Relaxed structures: R-3c Al2O3(0001) on P-3m1 Er2O2Se(0001)

4 cells of Al2O3(0001) on 7 of Er2O2Se(0001), with [1-210] along [5-4-10]; the film is strained by +4.9% and +4.9% in the plane and −2.1% along its normal. The learned potential PET-MAD placed the film on the substrate, for up to three pairs of terminations. DFT then relaxed up to 6 Å on each side of the interface, with the rest of the substrate held and the rest of the film rigid, and the same atoms of each slab alone.

The interface (64 Al, 42 Er, 138 O and 21 Se atoms), relaxed in r2SCAN+rVV10:
265
Lattice="-1.8836 9.7874 0 -7.5344 -6.5249 0 0 0 50.4" pbc="T T F"
O -7.534 -4.35 7.211
O -5.651 -1.088 7.211
O -1.884 -1.088 7.211
O -7.534 2.175 7.211
O -3.767 2.175 7.211
O -5.651 5.437 7.211
O -1.884 5.437 7.211
Er -7.536 -2.176 7.795
Er -3.768 -2.176 7.795
Er -5.652 1.087 7.795
Er -1.885 1.087 7.795
Er -7.536 4.349 7.795
Er -3.768 4.349 7.795
Er -1.885 7.612 7.795
Se -5.651 -3.26 9.8
Se -7.535 0.002 9.8
Se -3.767 0.002 9.8
Se 0 0.002 9.8
Se -5.651 3.264 9.8
Se -1.884 3.264 9.8
Se -3.767 6.527 9.8
Er -7.538 -4.351 11.803
Er -5.654 -1.089 11.803
Er -1.887 -1.089 11.803
Er -7.538 2.174 11.803
Er -3.771 2.174 11.803
Er -5.654 5.436 11.803
Er -1.887 5.436 11.803
O -7.534 -2.175 12.395
O -3.767 -2.175 12.395
O -5.651 1.088 12.395
O -1.884 1.088 12.395
O -7.534 4.35 12.395
O -3.767 4.35 12.395
O -1.884 7.612 12.395
O -7.534 -4.35 14.078
O -5.651 -1.087 14.078
O -1.884 -1.087 14.078
O -7.534 2.175 14.078
O -3.767 2.175 14.078
O -5.651 5.438 14.078
O -1.884 5.438 14.078
Er -7.534 -2.175 14.635
Er -3.767 -2.175 14.635
Er -5.651 1.088 14.635
Er -1.884 1.088 14.635
Er -7.534 4.35 14.635
Er -3.767 4.35 14.635
Er -1.884 7.612 14.635
Se -5.651 -3.263 16.592
Se -7.534 0 16.592
Se -3.767 0 16.592
Se 0 0 16.592
Se -5.651 3.263 16.592
Se -1.884 3.263 16.592
Se -3.767 6.525 16.592
Er -7.534 -4.35 18.549
Er -5.651 -1.087 18.549
Er -1.884 -1.087 18.549
Er -7.534 2.175 18.549
Er -3.767 2.175 18.549
Er -5.651 5.438 18.549
Er -1.884 5.438 18.549
O -7.534 -2.175 19.106
O -3.767 -2.175 19.106
O -5.651 1.088 19.106
O -1.884 1.088 19.106
O -7.534 4.35 19.106
O -3.767 4.35 19.106
O -1.884 7.612 19.106
O -7.534 -4.35 20.79
O -5.651 -1.087 20.79
O -1.884 -1.087 20.79
O -7.534 2.175 20.79
O -3.767 2.175 20.79
O -5.651 5.438 20.79
O -1.884 5.438 20.79
Er -3.759 -2.178 21.34
Er -5.668 1.087 21.337
Er -7.53 4.348 21.326
Er -1.881 7.611 21.342
Er -7.548 -2.18 21.365
Er -1.884 1.107 21.352
Er -3.744 4.348 21.36
Se -3.861 0.087 23.245
Se -3.697 6.564 23.213
Se -5.652 -3.365 23.258
Se -1.863 3.238 23.302
Se -7.622 0.031 23.434
Se -5.655 3.212 23.412
Se -9.319 3.273 23.36
Er -2.028 -0.965 24.983
Er -5.653 -1.292 25.076
Er -5.383 5.543 25.108
Er -3.671 2.279 25.335
Er -7.534 -4.367 25.379
Er -7.53 2.17 25.4
O -3.727 -2.159 25.559
O -1.92 1.115 25.662
O -3.567 4.445 25.738
O -7.454 -2.28 25.772
O -5.812 0.783 25.987
O -7.251 4.469 25.965
O -2.134 7.876 26.036
Er -1.726 5.464 26.114
Al -5.774 0.269 27.711
Al -6.883 4.811 27.698
Al -2.748 8.143 27.726
O -6.554 -4.258 28.148
O -5.431 -1.483 28.05
O -2.551 -1.117 28.087
O -5.546 5.987 28.053
O -2.593 6.412 28.15
O -8.373 -2.005 28.201
O -7.476 0.596 28.161
O -4.398 1.246 28.204
O -9.142 2.873 28.207
O -6.357 3.186 28.185
O -1.607 1.642 28.259
O -3.631 3.794 28.287
Al -2.013 3.273 28.776
Al -6.698 -2.571 28.879
Al -2.874 0.511 28.92
Al -3.998 5.455 28.941
Al -3.888 -2.126 29.109
Al -7.652 2.224 29.062
Al -7.656 -5.396 29.271
Al -4.834 2.769 29.283
Al -8.597 -0.48 29.357
O -8 -3.615 30.209
O -5.309 -3.132 30.204
O -4.063 -0.397 30.223
O -4.186 6.95 30.208
O -6.996 -1.152 30.256
O -1.501 0.08 30.284
O -8.831 1.21 30.275
O -6.205 1.718 30.276
O -3.159 2.196 30.266
O -7.948 3.749 30.283
O -5.066 4.504 30.283
O -2.401 4.919 30.272
Al -5.742 0.058 31.065
Al -6.725 4.972 31.063
Al -2.967 8.2 31.071
Al -2.01 3.332 31.257
Al -6.693 -2.63 31.552
Al -2.929 0.584 31.559
Al -7.653 2.243 31.641
Al -3.918 5.5 31.57
O -6.261 -4.336 32.401
O -5.485 -1.424 32.4
O -2.493 -1.073 32.401
O -7.202 0.558 32.401
O -4.628 1.055 32.4
O -1.718 1.839 32.4
O -6.427 3.47 32.4
O -3.435 3.82 32.401
O -0.861 4.317 32.4
O -5.57 5.948 32.4
O -2.66 6.732 32.4
O -1.803 9.211 32.4
Al -7.655 -5.375 33.192
Al -3.888 -2.112 33.192
Al -8.597 -0.481 33.192
Al -4.83 2.782 33.192
Al -5.771 0.063 33.721
Al -2.004 3.325 33.721
Al -6.713 4.956 33.721
Al -2.946 8.219 33.721
O -7.941 -3.889 34.513
O -5.032 -3.103 34.513
O -7.167 -0.976 34.513
O -4.174 -0.627 34.513
O -1.265 0.16 34.513
O -8.883 1.005 34.513
O -5.974 1.791 34.513
O -3.4 2.286 34.513
O -8.108 3.918 34.513
O -5.116 4.267 34.513
O -2.206 5.053 34.513
O -4.341 7.18 34.513
Al -6.713 -2.657 35.305
Al -2.946 0.606 35.305
Al -7.655 2.237 35.305
Al -3.888 5.5 35.305
Al -7.655 -5.375 35.835
Al -3.888 -2.113 35.835
Al -8.597 -0.481 35.835
Al -4.83 2.781 35.835
O -6.427 -4.142 36.626
O -8.144 -2.161 36.627
O -5.57 -1.664 36.626
O -2.66 -0.88 36.626
O -7.369 0.751 36.626
O -4.377 1.102 36.627
O -1.803 1.598 36.626
O -9.086 2.733 36.627
O -6.512 3.23 36.626
O -3.601 4.014 36.626
O -5.319 5.995 36.627
O -2.744 6.492 36.626
Al -5.772 0.063 37.418
Al -2.004 3.325 37.418
Al -6.713 4.957 37.418
Al -2.946 8.219 37.418
Al -6.713 -2.656 37.947
Al -2.946 0.606 37.947
Al -7.655 2.238 37.947
Al -3.888 5.5 37.947
O -5.116 -3.345 38.739
O -6.915 -0.928 38.739
O -4.341 -0.432 38.739
O -1.349 -0.083 38.739
O -6.058 1.548 38.739
O -3.148 2.335 38.739
O -0.574 2.83 38.739
O -7.857 3.966 38.739
O -5.283 4.461 38.739
O -2.291 4.811 38.739
O -4.09 7.228 38.739
O -1.516 7.724 38.739
Al -7.655 -5.375 39.548
Al -3.888 -2.112 39.548
Al -8.597 -0.481 39.548
Al -4.829 2.781 39.548
Al -5.772 0.062 40.022
Al -2.005 3.325 40.022
Al -6.714 4.956 40.022
Al -2.946 8.218 40.022
O -6.479 -4.38 40.883
O -8.322 -1.997 40.88
O -5.34 -1.592 40.883
O -2.712 -1.117 40.883
O -7.421 0.514 40.883
O -4.555 1.265 40.88
O -1.572 1.671 40.883
O -9.264 2.897 40.88
O -6.281 3.302 40.883
O -3.654 3.777 40.883
O -5.497 6.159 40.88
O -2.514 6.565 40.883
Al -6.715 -2.655 41.877
Al -2.947 0.607 41.877
Al -7.656 2.238 41.877
Al -3.889 5.501 41.877
Al -7.656 -5.374 42.162
Al -3.889 -2.112 42.162
Al -8.598 -0.48 42.162
Al -4.83 2.782 42.162
O -7.898 -3.724 42.961
O -5.196 -3.145 42.96
O -7.05 -1.097 42.961
O -4.131 -0.461 42.961
O -1.429 0.117 42.96
O -8.84 1.17 42.961
O -6.138 1.748 42.96
O -3.283 2.166 42.961
O -7.992 3.797 42.961
O -5.073 4.432 42.961
O -2.371 5.011 42.96
O -4.225 7.059 42.961
Al -5.774 0.063 43.052
Al -2.007 3.325 43.052
Al -6.716 4.956 43.052
Al -2.949 8.219 43.052

The strained slab of R-3c Al2O3(0001) alone (64 Al and 96 O atoms), relaxed in r2SCAN+rVV10:
160
Lattice="-1.8836 9.7874 0 -7.5344 -6.5249 0 0 0 28" pbc="T T F"
O -6.456 -4.289 6.611
O -8.246 -2.025 6.611
O -5.39 -1.606 6.61
O -2.688 -1.027 6.611
Al -5.755 0.079 6.586
O -7.397 0.604 6.61
O -4.479 1.238 6.61
O -1.623 1.657 6.61
O -9.188 2.869 6.611
O -6.332 3.288 6.611
Al -1.988 3.341 6.586
O -3.63 3.867 6.61
Al -6.697 4.972 6.586
O -5.421 6.131 6.61
O -2.565 6.55 6.611
Al -2.93 8.235 6.586
Al -6.697 -2.64 7.395
Al -2.93 0.623 7.395
Al -7.639 2.253 7.395
Al -3.872 5.516 7.395
Al -7.639 -5.359 7.676
Al -3.872 -2.096 7.676
Al -8.581 -0.465 7.676
Al -4.813 2.798 7.676
O -7.873 -3.634 8.686
O -5.248 -3.162 8.687
O -6.97 -1.124 8.686
O -4.106 -0.372 8.686
O -1.481 0.1 8.686
O -8.815 1.26 8.687
O -6.19 1.732 8.686
O -3.203 2.139 8.687
O -7.911 3.769 8.686
O -5.048 4.522 8.687
O -2.423 4.995 8.687
O -4.145 7.032 8.687
Al -5.755 0.079 9.555
Al -1.988 3.341 9.556
Al -6.697 4.972 9.556
Al -2.93 8.235 9.556
Al -6.697 -2.64 10.011
Al -2.93 0.623 10.011
Al -7.639 2.254 10.011
Al -3.872 5.516 10.012
O -6.244 -4.32 10.831
O -5.468 -1.408 10.83
O -2.477 -1.057 10.831
O -7.186 0.574 10.831
O -4.612 1.071 10.83
O -1.701 1.855 10.83
O -6.41 3.486 10.83
O -3.419 3.836 10.831
O -0.844 4.333 10.83
O -5.553 5.964 10.83
O -2.643 6.748 10.83
O -1.786 9.227 10.83
Al -7.639 -5.359 11.622
Al -3.871 -2.096 11.622
Al -8.58 -0.465 11.622
Al -4.813 2.798 11.622
Al -5.755 0.079 12.152
Al -1.988 3.341 12.152
Al -6.697 4.972 12.152
Al -2.929 8.235 12.152
O -7.925 -3.873 12.943
O -5.015 -3.087 12.943
O -7.15 -0.96 12.944
O -4.158 -0.611 12.943
O -1.248 0.176 12.943
O -8.867 1.02 12.943
O -5.957 1.807 12.943
O -3.383 2.302 12.944
O -8.092 3.933 12.944
O -5.099 4.283 12.943
O -2.19 5.069 12.943
O -4.325 7.196 12.944
Al -6.697 -2.641 13.735
Al -2.929 0.622 13.735
Al -7.638 2.253 13.735
Al -3.871 5.516 13.735
Al -7.639 -5.359 14.265
Al -3.871 -2.097 14.265
Al -8.58 -0.466 14.265
Al -4.813 2.797 14.265
O -6.41 -4.127 15.056
O -8.128 -2.145 15.057
O -5.553 -1.648 15.056
O -2.643 -0.864 15.056
O -7.352 0.767 15.056
O -4.361 1.118 15.057
O -1.786 1.614 15.056
O -9.069 2.749 15.057
O -6.495 3.246 15.056
O -3.585 4.03 15.056
O -5.302 6.011 15.057
O -2.728 6.508 15.056
Al -5.755 0.079 15.848
Al -1.988 3.341 15.848
Al -6.697 4.972 15.848
Al -2.93 8.235 15.848
Al -6.697 -2.64 16.378
Al -2.929 0.622 16.378
Al -7.638 2.254 16.378
Al -3.871 5.516 16.378
O -5.099 -3.329 17.169
O -6.899 -0.912 17.169
O -4.325 -0.417 17.169
O -1.332 -0.067 17.169
O -6.041 1.564 17.169
O -3.132 2.351 17.169
O -0.558 2.846 17.169
O -7.841 3.982 17.169
O -5.267 4.477 17.169
O -2.274 4.827 17.169
O -4.074 7.244 17.169
O -1.499 7.74 17.169
Al -7.638 -5.359 17.978
Al -3.871 -2.097 17.978
Al -8.58 -0.465 17.978
Al -4.813 2.797 17.978
Al -5.755 0.078 18.452
Al -1.988 3.341 18.452
Al -6.697 4.972 18.452
Al -2.93 8.234 18.452
O -6.463 -4.364 19.313
O -8.306 -1.981 19.311
O -5.323 -1.576 19.313
O -2.696 -1.101 19.313
O -7.405 0.53 19.313
O -4.539 1.281 19.311
O -1.556 1.687 19.313
O -9.248 2.913 19.311
O -6.265 3.318 19.313
O -3.637 3.793 19.313
O -5.481 6.175 19.311
O -2.498 6.58 19.313
Al -6.698 -2.64 20.307
Al -2.931 0.623 20.307
Al -7.64 2.254 20.307
Al -3.873 5.517 20.307
Al -7.639 -5.358 20.592
Al -3.872 -2.096 20.592
Al -8.581 -0.464 20.592
Al -4.814 2.798 20.592
O -7.881 -3.708 21.392
O -5.18 -3.129 21.39
O -7.034 -1.081 21.391
O -4.114 -0.446 21.392
O -1.413 0.133 21.39
O -8.823 1.186 21.392
O -6.122 1.764 21.39
O -3.267 2.182 21.391
O -7.976 3.813 21.391
O -5.056 4.448 21.392
O -2.354 5.027 21.39
O -4.208 7.075 21.391
Al -5.758 0.079 21.482
Al -1.99 3.341 21.482
Al -6.7 4.972 21.482
Al -2.932 8.235 21.482
